Relaxed structures from a DFT study of these cases:
- Hf (P63/mmc)
- pseudomorphic Hf on monolayer WSe2

They can include metastable forms and reference structures, such as a clean host or a free molecule. Learned potentials proposed many of the starting structures, and made any amorphous part.

Whole layers (HfSe2W, net moment 1.2 μB), relaxed in r2SCAN+rVV10:
4
Lattice="3.2994 0 0 1.6497 2.8574 0 0 0 25.3" pbc="T T F"
Se 1.65 0.953 1.995
W 3.299 0.001 3.656
Se 1.65 0.953 5.352
Hf 1.65 0.95 8.041

Whole layers (HfSe2W, net moment 0.6 μB), relaxed in r2SCAN+rVV10:
4
Lattice="3.2994 0 0 1.6497 2.8574 0 0 0 25.3" pbc="T T F"
Se 1.443 0.833 2.034
W 4.743 2.738 3.674
Se 1.443 0.833 5.472
Hf 4.743 2.738 7.304

Whole layers (HfSe2W, net moment 0.5 μB), relaxed in PBEsol:
4
Lattice="3.2707 0 0 1.6354 2.8325 0 0 0 25.0799" pbc="T T F"
Se 1.635 1.416 1.937
W 3.271 0.472 3.59
Se 1.635 1.416 5.384
Hf 3.271 0.472 7.215

Whole layers (HfSe2W, net moment 0.5 μB), relaxed in rev-vdW-DF2:
4
Lattice="3.3045 0 0 1.6523 2.8618 0 0 0 25.3392" pbc="T T F"
Se 1.652 1.431 1.961
W 3.305 0.477 3.62
Se 1.652 1.431 5.434
Hf 3.305 0.477 7.29

Whole layers (Hf2Se2W, net moment 0.9 μB), relaxed in r2SCAN+rVV10:
5
Lattice="3.2994 0 0 1.6497 2.8574 0 0 0 25.3" pbc="T T F"
Se 1.65 1.429 1.948
W 3.299 0.476 3.598
Se 1.65 1.429 5.389
Hf 3.299 0.476 7.36
Hf 3.299 2.381 9.658

Whole layers (Hf2Se2W, net moment 1 μB), relaxed in r2SCAN+rVV10:
5
Lattice="3.2994 0 0 1.6497 2.8574 0 0 0 25.3" pbc="T T F"
Se 1.814 1.524 1.96
W 3.464 0.571 3.62
Se 1.815 1.524 5.372
Hf 3.465 0.572 7.428
Hf 1.815 1.524 9.752

Whole layers (Hf2Se2W, net moment 0.2 μB), relaxed in r2SCAN+rVV10:
5
Lattice="3.2994 0 0 1.6497 2.8574 0 0 0 25.3" pbc="T T F"
Se 1.65 0.953 1.967
W 3.299 0.001 3.631
Se 1.65 0.953 5.322
Hf 1.65 0.95 8.159
Hf 3.299 1.903 10.447

Whole layers (Hf2Se2W, net moment 0.3 μB), relaxed in r2SCAN+rVV10:
5
Lattice="3.2994 0 0 1.6497 2.8574 0 0 0 25.3" pbc="T T F"
Se 1.484 0.857 2.014
W 4.784 2.762 3.677
Se 1.484 0.857 5.366
Hf 1.486 0.857 8.181
Hf 4.785 2.762 10.467

Whole layers (Hf2Se2W), relaxed in PBEsol:
5
Lattice="3.2707 0 0 1.6354 2.8325 0 0 0 25.0799" pbc="T T F"
Se 1.635 1.416 1.873
W 3.271 0.472 3.546
Se 1.635 1.416 5.297
Hf 3.271 0.472 7.372
Hf 1.635 1.416 9.666

Whole layers (Hf2Se2W), relaxed in rev-vdW-DF2:
5
Lattice="3.3045 0 0 1.6523 2.8618 0 0 0 25.3392" pbc="T T F"
Se 1.652 1.431 1.897
W 3.305 0.477 3.577
Se 1.652 1.431 5.342
Hf 3.304 0.477 7.455
Hf 1.652 1.431 9.752

Whole layers (Hf3Se2W, net moment 1.1 μB), relaxed in r2SCAN+rVV10:
6
Lattice="3.2994 0 0 1.6497 2.8574 0 0 0 25.3" pbc="T T F"
Se 1.65 1.428 1.906
W 3.299 0.476 3.561
Se 1.65 1.428 5.326
Hf 3.299 0.477 7.329
Hf 1.65 1.429 9.801
Hf 3.299 2.382 12.184

Whole layers (Hf3Se2W, net moment 0.8 μB), relaxed in r2SCAN+rVV10:
6
Lattice="3.2994 0 0 1.6497 2.8574 0 0 0 25.3" pbc="T T F"
Se 1.512 1.349 1.948
W 3.162 0.397 3.603
Se 1.512 1.349 5.371
Hf 3.162 0.397 7.364
Hf 1.512 1.349 9.824
Hf 3.163 0.397 12.177

Whole layers (Hf3Se2W, net moment 1.1 μB), relaxed in r2SCAN+rVV10:
6
Lattice="3.2994 0 0 1.6497 2.8574 0 0 0 25.3" pbc="T T F"
Se 1.65 1.429 1.931
W 3.299 0.476 3.573
Se 1.65 1.429 5.376
Hf 3.299 0.477 7.291
Hf 3.299 2.381 9.749
Hf 1.65 1.429 12.131

Whole layers (Hf3Se2W, net moment 0.8 μB), relaxed in r2SCAN+rVV10:
6
Lattice="3.2994 0 0 1.6497 2.8574 0 0 0 25.3" pbc="T T F"
Se 1.787 1.508 1.981
W 3.437 0.555 3.622
Se 1.787 1.508 5.429
Hf 3.437 0.556 7.318
Hf 3.437 2.461 9.762
Hf 3.437 0.556 12.118

Whole layers (Hf3Se2W, net moment 0.2 μB), relaxed in r2SCAN+rVV10:
6
Lattice="3.2994 0 0 1.6497 2.8574 0 0 0 25.3" pbc="T T F"
Se 1.484 0.859 1.977
W 4.784 2.763 3.64
Se 1.484 0.858 5.33
Hf 1.486 0.856 8.122
Hf 4.785 2.76 10.581
Hf 3.135 1.807 12.961

Whole layers (Hf3Se2W, net moment 0.2 μB), relaxed in r2SCAN+rVV10:
6
Lattice="3.2994 0 0 1.6497 2.8574 0 0 0 25.3" pbc="T T F"
Se 1.623 0.937 2.019
W 4.923 2.842 3.682
Se 1.623 0.937 5.371
Hf 1.621 0.935 8.157
Hf 4.921 2.841 10.598
Hf 1.622 0.936 12.965

Whole layers (Hf3Se2W, net moment 0.2 μB), relaxed in r2SCAN+rVV10:
6
Lattice="3.2994 0 0 1.6497 2.8574 0 0 0 25.3" pbc="T T F"
Se 1.65 0.952 1.935
W 1.65 2.857 3.599
Se 1.65 0.952 5.291
Hf 1.65 0.952 8.094
Hf 3.299 1.904 10.556
Hf 1.65 2.856 12.936

Whole layers (Hf3Se2W, net moment 0.2 μB), relaxed in r2SCAN+rVV10:
6
Lattice="3.2994 0 0 1.6497 2.8574 0 0 0 25.3" pbc="T T F"
Se 1.514 0.873 1.975
W 4.813 2.778 3.638
Se 1.514 0.873 5.33
Hf 1.51 0.871 8.131
Hf 3.16 1.824 10.575
Hf 1.51 0.871 12.941

Whole layers (Hf3Se2W), relaxed in PBEsol:
6
Lattice="3.2707 0 0 1.6354 2.8325 0 0 0 25.0799" pbc="T T F"
Se 1.635 1.416 1.868
W 3.271 0.472 3.535
Se 1.635 1.416 5.305
Hf 3.271 0.473 7.303
Hf 1.635 1.417 9.755
Hf 3.271 0.473 12.059

Whole layers (Hf3Se2W), relaxed in rev-vdW-DF2:
6
Lattice="3.3045 0 0 1.6523 2.8618 0 0 0 25.3392" pbc="T T F"
Se 1.652 1.431 1.897
W 3.305 0.477 3.572
Se 1.652 1.431 5.357
Hf 3.305 0.477 7.387
Hf 1.652 1.431 9.842
Hf 3.305 0.477 12.155
